Relaxed structures from a DFT study of the reaction SiH3(g) + H* → SiH4(g) (abstraction by a radical) at a surface Ge atom on H-covered Ge(110)

They can include metastable forms and reference structures, such as a clean host or a free molecule. Learned potentials proposed many of the starting structures, and made any amorphous part.

A slab (Ge60H27Si, net moment 1 μB), relaxed in r2SCAN+rVV10 with the first 24 atoms held:
88
Lattice="12.0007 0 0 0 11.3144 0 0 0 27.5" pbc="T T F"
H 0 0.889 6
H 4 0.889 6
H 8.001 0.889 6
H 2 3.354 6
H 6 3.354 6
H 10.001 3.354 6
H 0 6.546 6
H 4 6.546 6
H 8.001 6.546 6
H 2 9.011 6
H 6 9.011 6
H 10.001 9.011 6
Ge 0 0 7.257
Ge 4 0 7.257
Ge 8.001 0 7.257
Ge 2 4.243 7.257
Ge 6 4.243 7.257
Ge 10.001 4.243 7.257
Ge 0 5.657 7.257
Ge 4 5.657 7.257
Ge 8.001 5.657 7.257
Ge 2 9.9 7.257
Ge 6 9.9 7.257
Ge 10.001 9.9 7.257
Ge -0.001 1.415 9.235
Ge 4.003 1.416 9.235
Ge 8 1.423 9.231
Ge 2.001 2.825 9.231
Ge 5.998 2.834 9.24
Ge 10.001 2.83 9.233
Ge 0 7.075 9.231
Ge 7.999 7.069 9.239
Ge 2.003 8.479 9.232
Ge 6.002 8.483 9.237
Ge 9.998 8.482 9.234
Ge 4.002 7.067 9.254
Ge 8.007 0.011 11.22
Ge 1.995 4.24 11.217
Ge 5.999 4.25 11.235
Ge 10.003 4.251 11.219
Ge 0.002 5.663 11.219
Ge 8 5.664 11.24
Ge 2.008 9.895 11.217
Ge 6.017 9.901 11.224
Ge 9.995 9.895 11.227
Ge 0.003 11.301 11.218
Ge 4.01 11.305 11.217
Ge 3.992 5.655 11.266
Ge 0.002 1.398 13.21
Ge 4.001 1.403 13.205
Ge 8.008 1.433 13.207
Ge 2.008 2.814 13.194
Ge 5.99 2.826 13.217
Ge 10.021 2.825 13.197
Ge 11.99 7.08 13.207
Ge 1.983 8.498 13.221
Ge 6.001 8.503 13.227
Ge 9.985 8.482 13.225
Ge 3.984 7.101 13.256
Ge 7.988 7.057 13.252
Ge 2.045 4.287 15.121
Ge 8.017 0.018 15.18
Ge 6.031 4.21 15.217
Ge 10.059 4.231 15.172
Ge 0.034 5.646 15.165
Ge 8.046 5.58 15.204
Ge 2 9.925 15.192
Ge 9.998 9.922 15.19
Ge 6.016 9.958 15.191
Ge 3.999 11.313 15.19
Ge 11.999 11.303 15.195
Ge 4.392 6.007 15.435
H 5.521 7.061 15.782
H 3.984 0.907 16.434
H 8.028 0.916 16.433
H 11.995 0.894 16.441
H 10.088 3.328 16.42
H 2.122 3.448 16.423
H 11.991 6.543 16.414
H 2.001 9.015 16.438
H 9.986 9.033 16.448
H 6.016 3.29 16.452
H 8.049 6.462 16.468
H 6.042 9.109 16.474
Si 3.44 6.27 17.625
H 1.976 6.07 17.729
H 3.791 7.627 18.114
H 4.128 5.254 18.464

A slab (Ge60H23, net moment 1 μB), relaxed in r2SCAN+rVV10 with the first 24 atoms held:
83
Lattice="12.0007 0 0 0 11.3144 0 0 0 27.5" pbc="T T F"
H 0 0.889 6
H 4 0.889 6
H 8.001 0.889 6
H 2 3.354 6
H 6 3.354 6
H 10.001 3.354 6
H 0 6.546 6
H 4 6.546 6
H 8.001 6.546 6
H 2 9.011 6
H 6 9.011 6
H 10.001 9.011 6
Ge 0 0 7.257
Ge 4 0 7.257
Ge 8.001 0 7.257
Ge 2 4.243 7.257
Ge 6 4.243 7.257
Ge 10.001 4.243 7.257
Ge 0 5.657 7.257
Ge 4 5.657 7.257
Ge 8.001 5.657 7.257
Ge 2 9.9 7.257
Ge 6 9.9 7.257
Ge 10.001 9.9 7.257
Ge 0 1.415 9.237
Ge 4 1.415 9.237
Ge 8.001 1.415 9.237
Ge 2 2.827 9.236
Ge 6 2.827 9.236
Ge 10.001 2.827 9.236
Ge 0 7.072 9.237
Ge 4 7.074 9.235
Ge 8 7.072 9.237
Ge 2 8.484 9.235
Ge 6.001 8.485 9.235
Ge 10.001 8.483 9.236
Ge 4 0 11.229
Ge 2 4.242 11.23
Ge 6.001 4.242 11.231
Ge 10.001 4.24 11.228
Ge -0.001 5.657 11.229
Ge 4 5.654 11.228
Ge 8.001 5.657 11.229
Ge 2 9.897 11.228
Ge 6 9.897 11.228
Ge 10.001 9.896 11.229
Ge 0.001 11.312 11.227
Ge 8 11.312 11.227
Ge 4 1.414 13.225
Ge 8.002 1.409 13.223
Ge 11.999 1.409 13.223
Ge 2.001 2.826 13.221
Ge 5.999 2.826 13.221
Ge 10.001 2.824 13.22
Ge 0.001 7.069 13.223
Ge 4 7.066 13.239
Ge 8 7.069 13.223
Ge 2.001 8.482 13.22
Ge 5.999 8.481 13.22
Ge 10.001 8.482 13.222
Ge 2.006 4.264 15.203
Ge 5.994 4.264 15.204
Ge 10 4.252 15.19
Ge 8.002 5.637 15.193
Ge 11.999 5.636 15.193
Ge 4 5.658 15.229
Ge 2 9.91 15.191
Ge 6 9.91 15.191
Ge 10 9.911 15.194
Ge 0 11.294 15.195
Ge 4 11.294 15.194
Ge 8 11.294 15.195
H 4 0.875 16.448
H 8.001 0.877 16.447
H 11.999 0.876 16.448
H 1.988 3.351 16.444
H 6.013 3.351 16.444
H 10 3.356 16.443
H 8.013 6.534 16.445
H 11.988 6.533 16.445
H 2.004 9.007 16.44
H 5.996 9.007 16.44
H 10 9.013 16.447
